Relaxed structures: Cmcm LaRh(010) on Cmcm ZrGe2(021)

4 cells of LaRh(010) on 2 of ZrGe2(021), with [100] along [100]; the film is strained by +3.1% and −3.9% in the plane and +0.5% along its normal. The learned potential PET-MAD placed the film on the substrate, for up to three pairs of terminations. DFT then relaxed up to 6 Å on each side of the interface, with the rest of the substrate held and the rest of the film rigid, and the same atoms of each slab alone.

The interface (32 Ge, 16 La, 16 Rh and 16 Zr atoms), relaxed in r2SCAN+rVV10:
80
Lattice="3.81 0 0 0 16.8986 0 0 0 38.4" pbc="T T F"
Ge 1.906 5.065 7.628
Ge 0.001 13.514 7.628
Ge 1.909 1.159 7.945
Ge 0.004 9.609 7.945
Zr 0 6.876 8.771
Zr 1.905 15.325 8.771
Zr 3.808 3.267 8.95
Zr 1.903 11.716 8.95
Ge 0.004 0.446 9.526
Ge 1.909 8.895 9.526
Ge 1.904 5.3 10.1
Ge 3.809 13.749 10.1
Ge 1.903 2.878 10.917
Ge 3.808 11.327 10.917
Ge 0 7.987 11.376
Ge 1.905 16.436 11.376
Zr 3.809 5.197 12.126
Zr 1.904 13.646 12.126
Zr 3.808 1.482 12.364
Zr 1.903 9.931 12.364
Ge 1.905 7.152 13.052
Ge 0 15.601 13.052
Ge 1.905 3.714 13.443
Ge 0 12.164 13.443
Ge 1.905 1.312 14.349
Ge 0 9.761 14.349
Ge 0 6.323 14.741
Ge 1.905 14.773 14.741
Zr 3.808 3.517 15.442
Zr 1.919 11.981 15.456
Zr 1.905 8.284 15.679
Zr 0.009 16.743 15.686
Ge 1.862 5.455 16.387
Ge 0.021 13.913 16.438
Ge 0.026 10.538 16.825
Ge 1.908 2.093 16.883
Ge 0.001 8.175 17.691
Ge 1.925 16.589 17.675
Ge 3.747 4.607 18.222
Ge 1.956 13.014 18.412
Zr 1.941 10.187 18.74
Zr 0.02 1.816 18.872
Zr 1.891 6.653 18.86
Zr 0.044 15.099 18.934
Ge 1.647 3.981 19.985
Ge 0.083 12.176 20.056
Ge 1.991 16.865 20.184
Ge 0.133 8.356 20.307
Rh 0.154 16.641 21.823
La 2.05 14.307 21.971
La 2.102 10.303 22.132
La 2.46 6.233 22.173
La 2.432 2.069 22.327
Rh 0.648 4.107 22.508
Rh 0.184 12.373 22.628
Rh 0.31 8.299 22.909
Rh 0.244 14.635 24.473
Rh 0.405 1.928 24.668
Rh 0.426 6.11 24.706
Rh 0.28 10.445 24.747
La 2.22 16.651 25.121
La 2.302 4.069 25.306
La 2.192 12.525 25.292
La 2.258 8.28 25.358
La 0.343 1.94 27.841
La 0.343 6.164 27.841
La 0.343 10.389 27.841
La 0.343 14.614 27.841
Rh 2.251 4.049 28.358
Rh 2.251 8.274 28.358
Rh 2.251 12.498 28.358
Rh 2.251 16.723 28.358
Rh 2.247 1.934 30.353
Rh 2.247 6.159 30.353
Rh 2.247 10.383 30.353
Rh 2.247 14.608 30.353
La 0.348 4.05 30.915
La 0.348 8.274 30.915
La 0.348 12.499 30.915
La 0.348 16.724 30.915

The strained slab of Cmcm LaRh(010) alone (16 La and 16 Rh atoms), relaxed in r2SCAN+rVV10:
32
Lattice="3.81 0 0 0 16.8986 0 0 0 22.4" pbc="T T F"
La 2.277 1.897 6.742
La 2.277 6.121 6.742
La 2.277 10.346 6.742
La 2.277 14.57 6.742
Rh 0.371 4.007 7.368
Rh 0.371 8.232 7.368
Rh 0.371 12.456 7.368
Rh 0.371 16.681 7.368
Rh 0.373 1.895 9.285
Rh 0.373 6.12 9.285
Rh 0.373 10.345 9.285
Rh 0.373 14.569 9.285
La 2.278 4.008 9.892
La 2.278 8.233 9.892
La 2.278 12.457 9.892
La 2.278 16.682 9.892
La 0.373 1.896 12.465
La 0.373 6.121 12.465
La 0.373 10.345 12.465
La 0.373 14.57 12.465
Rh 2.28 4.005 12.983
Rh 2.28 8.23 12.983
Rh 2.28 12.454 12.983
Rh 2.28 16.679 12.983
Rh 2.277 1.89 14.978
Rh 2.277 6.115 14.978
Rh 2.277 10.34 14.978
Rh 2.277 14.564 14.978
La 0.378 4.006 15.539
La 0.378 8.231 15.539
La 0.378 12.455 15.539
La 0.378 16.68 15.539
